Relaxed structures: I4/m XeIF7(110) on Cm AlGa3N4(010) [wurtzite (11-20)]

2 cells of XeIF7(110) on 2 of AlGa3N4(010), with [1-10] along [101]; the film is strained by +3.9% and −2.0% in the plane and −1.2% along its normal. The learned potential PET-MAD placed the film on the substrate, for up to three pairs of terminations. DFT then relaxed up to 6 Å on each side of the interface, with the rest of the substrate held and the rest of the film rigid, and the same atoms of each slab alone.

The interface (24 Al, 112 F, 72 Ga, 16 I, 96 N and 16 Xe atoms), relaxed in r2SCAN+rVV10:
336
Lattice="0.0009 10.2742 0 -10.9508 0 0 0 0 56" pbc="T T F"
N -10.074 0.645 7.072
N -4.598 0.645 7.072
N -10.047 5.853 7.114
N -4.572 5.853 7.114
N -8.239 8.364 7.127
N -2.763 8.364 7.127
N -8.195 3.216 7.18
N -2.72 3.216 7.18
Ga -9.868 2.449 7.336
Ga -4.393 2.449 7.336
Ga -8.413 5.029 7.321
Ga -2.938 5.029 7.321
Ga -8.393 10.172 7.324
Ga -2.918 10.172 7.324
Al -9.858 7.612 7.355
Al -4.383 7.612 7.355
Ga -5.501 0.002 8.64
Ga -0.025 0.002 8.64
Ga -5.489 5.155 8.64
Ga -0.014 5.155 8.64
N -7.305 0.691 8.68
N -1.829 0.691 8.68
Al -7.286 2.589 8.672
Al -1.81 2.589 8.672
N -5.515 3.203 8.69
N -0.04 3.203 8.69
N -7.301 5.781 8.682
N -1.826 5.781 8.682
Ga -7.281 7.72 8.651
Ga -1.806 7.72 8.651
N -10.914 8.324 8.705
N -5.439 8.324 8.705
Ga -8.213 0.014 10.297
Ga -2.738 0.014 10.297
N -10.051 0.633 10.261
N -4.576 0.633 10.261
Ga -10.031 2.582 10.298
Ga -4.556 2.582 10.298
N -8.167 3.173 10.279
N -2.692 3.173 10.279
Ga -8.22 5.136 10.291
Ga -2.744 5.136 10.291
N -10.042 5.814 10.266
N -4.567 5.814 10.266
Al -10.029 7.716 10.297
Al -4.553 7.716 10.297
N -8.237 8.336 10.273
N -2.762 8.336 10.273
N -7.292 0.689 11.854
N -1.817 0.689 11.854
Al -7.297 2.587 11.854
Al -1.822 2.587 11.854
N -5.51 3.205 11.854
N -0.035 3.205 11.854
Ga -10.941 5.158 11.854
Ga -5.465 5.158 11.854
N -7.299 5.774 11.854
N -1.823 5.774 11.854
Ga -7.298 7.718 11.854
Ga -1.823 7.718 11.854
N -10.909 8.312 11.854
N -5.434 8.312 11.854
Ga -5.475 10.273 11.854
Ga 0.001 10.273 11.854
Ga -8.204 0.021 13.435
Ga -2.728 0.021 13.435
N -10.037 0.637 13.435
N -4.562 0.637 13.435
Ga -10.037 2.581 13.435
Ga -4.561 2.581 13.435
N -8.172 3.175 13.435
N -2.697 3.175 13.435
Ga -8.213 5.136 13.435
Ga -2.737 5.136 13.435
N -10.03 5.827 13.435
N -4.554 5.827 13.435
Al -10.035 7.724 13.435
Al -4.559 7.724 13.435
N -8.247 8.342 13.435
N -2.772 8.342 13.435
N -7.292 0.689 15.016
N -1.817 0.689 15.016
Al -7.297 2.587 15.016
Al -1.822 2.587 15.016
N -5.51 3.205 15.016
N -0.035 3.205 15.016
Ga -10.941 5.158 15.016
Ga -5.465 5.158 15.016
N -7.299 5.774 15.016
N -1.823 5.774 15.016
Ga -7.298 7.718 15.016
Ga -1.823 7.718 15.016
N -10.909 8.312 15.016
N -5.434 8.312 15.016
Ga -5.475 10.273 15.016
Ga 0.001 10.273 15.016
Ga -8.204 0.021 16.596
Ga -2.728 0.021 16.596
N -10.037 0.637 16.596
N -4.562 0.637 16.596
Ga -10.037 2.581 16.596
Ga -4.561 2.581 16.596
N -8.172 3.175 16.596
N -2.697 3.175 16.596
Ga -8.213 5.136 16.596
Ga -2.737 5.136 16.596
N -10.03 5.827 16.596
N -4.554 5.827 16.596
Al -10.035 7.724 16.596
Al -4.559 7.724 16.596
N -8.247 8.342 16.596
N -2.772 8.342 16.596
N -7.292 0.689 18.177
N -1.817 0.689 18.177
Al -7.297 2.587 18.177
Al -1.822 2.587 18.177
N -5.51 3.205 18.177
N -0.035 3.205 18.177
Ga -10.941 5.158 18.177
Ga -5.465 5.158 18.177
N -7.299 5.774 18.177
N -1.823 5.774 18.177
Ga -7.298 7.718 18.177
Ga -1.823 7.718 18.177
N -10.909 8.312 18.177
N -5.434 8.312 18.177
Ga -5.475 10.273 18.177
Ga 0.001 10.273 18.177
Ga -10.035 2.583 19.747
N -8.174 3.173 19.746
Al -4.555 7.722 19.741
N -2.769 8.341 19.748
Ga -8.201 0.023 19.764
Ga -2.728 0.021 19.756
N -10.031 0.639 19.76
N -4.561 0.64 19.758
Ga -4.558 2.585 19.756
N -2.699 3.181 19.755
Ga -8.212 5.133 19.759
Ga -2.731 5.135 19.767
N -10.03 5.824 19.761
N -4.546 5.823 19.76
Al -10.032 7.725 19.754
N -8.245 8.35 19.755
N -1.822 0.689 21.331
Al -7.29 2.598 21.325
Al -1.822 2.59 21.336
N -5.503 3.208 21.316
N -0.033 3.206 21.299
Ga -10.941 5.146 21.327
Ga -5.477 5.149 21.318
N -7.306 5.782 21.338
Ga -7.301 7.725 21.331
Ga -1.818 7.734 21.325
N -10.91 8.315 21.316
N -5.44 8.312 21.29
Ga -5.47 10.265 21.325
Ga -0.007 10.27 21.323
N -7.291 0.685 21.378
N -1.825 5.78 21.385
Ga -2.741 0.055 22.948
N -10.026 0.64 22.937
N -4.566 0.679 22.922
Ga -10.034 2.573 22.909
N -8.192 3.189 22.864
N -2.725 3.187 22.911
Ga -2.784 5.1 22.924
Ga -8.222 5.152 22.949
N -4.551 5.822 22.941
N -10.035 5.853 22.933
Al -4.569 7.715 22.89
N -8.277 8.352 22.921
N -2.806 8.363 22.873
Ga -8.245 10.265 22.921
Ga -4.587 2.619 22.969
Al -10.065 7.754 22.952
Ga -10.943 4.968 24.329
Ga -5.681 5.067 24.318
N -5.508 8.32 24.313
Ga -5.503 10.123 24.321
Ga -0.225 10.22 24.318
Al -1.76 2.541 24.436
Al -7.301 2.7 24.437
N -5.574 3.249 24.441
N -0.065 3.17 24.362
Ga -7.214 7.624 24.377
Ga -1.808 7.825 24.402
N -0.05 8.391 24.405
N -1.878 0.727 24.498
N -7.369 5.79 24.535
N -7.228 0.746 24.57
N -1.744 5.828 24.564
F -8.391 2.826 25.748
F -2.473 3.455 25.815
F -3.028 7.71 25.828
F -7.964 8.726 25.921
F -0.306 5.011 26.44
F -5.812 10.096 26.445
I -7.703 0.412 26.493
I -2.218 5.567 26.481
F -6.74 1.833 27.28
F -4.694 4.262 27.291
F -1.279 6.967 27.316
F -10.213 9.428 27.311
F -1.909 4.57 28.117
F -7.418 9.766 28.162
F -9.65 1.56 28.264
F -4.14 6.639 28.311
Xe -9.807 3.396 29.037
Xe -4.608 3.464 29.127
Xe -4.324 8.487 29.061
Xe -10.098 8.636 29.15
F -4.48 0.083 29.839
F -9.96 5.258 29.844
F -7.102 1.725 30.046
F -1.958 1.721 30.026
F -7.428 6.862 30.027
F -1.638 6.861 30.048
F -7.344 4.354 30.714
F -1.888 9.491 30.713
F -1.523 4.321 30.765
F -6.999 9.463 30.762
F -4.541 2.638 30.998
F -10.015 7.811 31.014
F -8.586 0.763 31.709
I -6.733 0.822 31.688
I -2.236 0.821 31.682
F -0.384 0.866 31.664
F -3.116 5.905 31.701
I -7.705 5.957 31.681
F -5.851 6.004 31.67
I -1.264 5.956 31.687
F -9.925 4.172 32.474
F -4.449 9.309 32.474
F -7.108 2.43 32.644
F -1.949 2.442 32.621
F -7.424 7.579 32.621
F -1.632 7.567 32.644
F -7.344 5.021 33.304
F -1.542 4.998 33.299
F -7.017 10.135 33.299
F -1.868 10.159 33.304
F -4.534 1.506 33.539
F -10.009 6.643 33.539
Xe -4.491 3.39 34.311
Xe -9.966 8.527 34.311
Xe -9.967 3.405 34.36
Xe -4.491 8.542 34.36
F -9.929 0.132 35.086
F -4.453 5.269 35.086
F -7.392 1.778 35.261
F -1.635 1.763 35.261
F -7.11 6.9 35.261
F -1.916 6.915 35.261
F -7.017 4.346 35.928
F -1.814 4.361 35.912
F -7.289 9.498 35.912
F -1.541 9.483 35.928
F -10.012 2.66 36.254
F -4.537 7.798 36.254
F -3.15 0.863 36.849
F -8.625 6.001 36.849
I -7.696 0.818 36.865
F -5.806 0.826 36.851
I -1.257 0.828 36.871
I -6.732 5.965 36.871
I -2.22 5.955 36.865
F -0.33 5.963 36.851
F -4.449 4.172 37.653
F -9.924 9.309 37.653
F -7.425 2.442 37.801
F -1.632 2.43 37.824
F -7.107 7.567 37.824
F -1.949 7.579 37.801
F -7.018 4.998 38.478
F -1.868 5.021 38.483
F -1.542 10.135 38.478
F -7.343 10.159 38.483
F -10.009 1.506 38.718
F -4.534 6.643 38.718
Xe -9.967 3.39 39.49
Xe -4.492 3.405 39.539
Xe -9.966 8.542 39.539
Xe -4.491 8.527 39.49
F -4.454 0.132 40.265
F -9.929 5.269 40.265
F -7.11 1.763 40.44
F -1.917 1.778 40.44
F -7.392 6.915 40.44
F -1.634 6.9 40.44
F -1.542 4.346 41.107
F -7.289 4.361 41.092
F -7.016 9.483 41.107
F -1.813 9.498 41.092
F -4.537 2.66 41.433
F -10.012 7.798 41.433
F -8.6 0.774 42.109
I -6.733 0.832 42.072
I -2.205 0.82 42.07
F -0.34 0.899 42.087
F -3.124 5.911 42.109
I -7.68 5.957 42.07
F -5.815 6.036 42.087
I -1.257 5.969 42.072
F -9.868 4.099 42.747
F -4.392 9.236 42.747
F -1.958 2.458 43.031
F -7.433 7.595 43.031
F -7.086 2.436 43.065
F -1.61 7.573 43.065
F -7.329 5.043 43.717
F -1.519 5.046 43.737
F -6.994 10.183 43.737
F -1.853 10.18 43.717
F -4.473 1.486 43.919
F -9.948 6.623 43.919
Xe -9.918 3.331 44.64
Xe -4.442 8.468 44.64
Xe -4.525 3.367 44.688
Xe -10 8.504 44.688
F -10.056 0.076 45.491
F -4.581 5.213 45.491
F -1.846 1.956 45.837
F -7.321 7.093 45.837
F -9.987 2.608 46.513
F -7.195 4.423 46.473
F -4.511 7.745 46.513
F -1.719 9.56 46.473
I -1.188 0.935 47.336
I -6.663 6.072 47.336
F -2.984 0.945 47.778
F -8.459 6.082 47.778
F -1.193 2.526 48.377
F -6.668 7.663 48.377
F -6.502 5.095 48.968
F -1.026 10.232 48.968

The strained slab of I4/m XeIF7(110) alone (112 F, 16 I and 16 Xe atoms), relaxed in r2SCAN+rVV10:
144
Lattice="0.0009 10.2742 0 -10.9508 0 0 0 0 38.4" pbc="T T F"
F -7.668 1.653 7.048
F -2.175 6.888 7.084
F -1.976 4.324 7.7
F -7.503 9.374 7.715
F -5.876 0.752 8.463
F -0.367 5.989 8.48
I -7.701 0.708 8.687
I -2.191 5.911 8.704
F -4.324 4.138 9.54
F -9.846 9.246 9.546
F -7.315 2.359 9.584
F -1.827 7.555 9.622
F -1.642 4.941 10.26
F -7.166 10.027 10.257
F -9.782 1.466 10.707
F -4.314 6.625 10.695
Xe -4.414 3.428 11.399
Xe -9.909 8.541 11.41
Xe -9.849 3.31 11.479
Xe -4.381 8.464 11.47
F -4.431 0.078 12.236
F -9.9 5.202 12.234
F -1.864 1.716 12.348
F -7.338 6.851 12.347
F -7.043 1.736 12.374
F -1.579 6.87 12.374
F -7.261 4.346 13.029
F -1.505 4.336 13.042
F -6.976 9.471 13.049
F -1.791 9.48 13.032
F -4.475 2.669 13.297
F -9.95 7.785 13.31
F -8.529 0.771 14.032
I -6.675 0.815 14.002
I -2.153 0.804 14.001
F -0.302 0.858 13.992
I -7.628 5.941 14
F -3.056 5.904 14.032
F -5.777 5.997 13.99
I -1.203 5.952 14
F -9.85 4.16 14.792
F -4.374 9.298 14.792
F -1.874 2.431 14.94
F -7.349 7.568 14.94
F -7.033 2.419 14.963
F -1.557 7.556 14.963
F -7.269 5.01 15.623
F -1.468 4.987 15.617
F -6.942 10.124 15.617
F -1.793 10.148 15.623
F -4.459 1.495 15.857
F -9.934 6.632 15.857
Xe -4.417 3.378 16.63
Xe -9.892 8.516 16.63
Xe -9.892 3.394 16.679
Xe -4.416 8.531 16.679
F -9.854 0.121 17.404
F -4.379 5.258 17.404
F -7.317 1.767 17.579
F -1.56 1.752 17.58
F -7.035 6.889 17.58
F -1.842 6.904 17.579
F -6.942 4.335 18.246
F -1.739 4.35 18.231
F -7.214 9.487 18.231
F -1.466 9.472 18.246
F -9.938 2.649 18.573
F -4.462 7.786 18.573
I -7.622 0.807 19.184
F -5.731 0.815 19.169
I -1.182 0.817 19.19
F -3.075 0.852 19.167
I -2.146 5.944 19.184
F -8.55 5.989 19.167
I -6.657 5.954 19.19
F -0.255 5.952 19.169
F -4.375 4.16 19.971
F -9.85 9.298 19.971
F -7.35 2.431 20.119
F -1.557 2.419 20.142
F -7.032 7.556 20.142
F -1.874 7.568 20.119
F -6.943 4.987 20.797
F -1.793 5.01 20.802
F -7.268 10.148 20.802
F -1.467 10.124 20.797
F -9.935 1.495 21.037
F -4.459 6.632 21.037
Xe -9.892 3.378 21.809
Xe -4.416 8.516 21.809
Xe -4.417 3.394 21.858
Xe -9.892 8.531 21.858
F -4.379 0.121 22.583
F -9.854 5.258 22.583
F -7.035 1.752 22.759
F -1.842 1.767 22.759
F -7.317 6.904 22.759
F -1.56 6.889 22.759
F -7.214 4.35 23.41
F -1.467 4.335 23.426
F -6.942 9.472 23.426
F -1.738 9.487 23.41
F -4.462 2.649 23.752
F -9.937 7.786 23.752
F -8.525 0.763 24.428
I -6.658 0.821 24.391
I -2.13 0.809 24.389
F -0.265 0.887 24.405
I -7.605 5.946 24.389
F -3.049 5.9 24.428
F -5.74 6.025 24.405
I -1.182 5.958 24.391
F -9.793 4.088 25.066
F -4.317 9.225 25.066
F -1.883 2.447 25.349
F -7.358 7.584 25.349
F -7.011 2.425 25.383
F -1.536 7.562 25.383
F -7.254 5.032 26.036
F -1.778 10.169 26.036
F -1.444 5.035 26.056
F -6.919 10.172 26.056
F -4.398 1.475 26.238
F -9.873 6.612 26.238
Xe -9.844 3.32 26.958
Xe -4.45 3.356 27.006
Xe -9.925 8.493 27.006
Xe -4.368 8.457 26.958
F -9.982 0.065 27.809
F -4.506 5.202 27.809
F -1.771 1.945 28.156
F -7.246 7.082 28.156
F -9.912 2.597 28.831
F -7.12 4.412 28.792
F -4.436 7.734 28.831
F -1.645 9.549 28.792
I -1.113 0.924 29.654
I -6.588 6.061 29.654
F -2.909 0.934 30.096
F -8.384 6.071 30.096
F -1.119 2.514 30.695
F -6.593 7.652 30.695
F -6.427 5.084 31.287
F -0.951 10.221 31.287
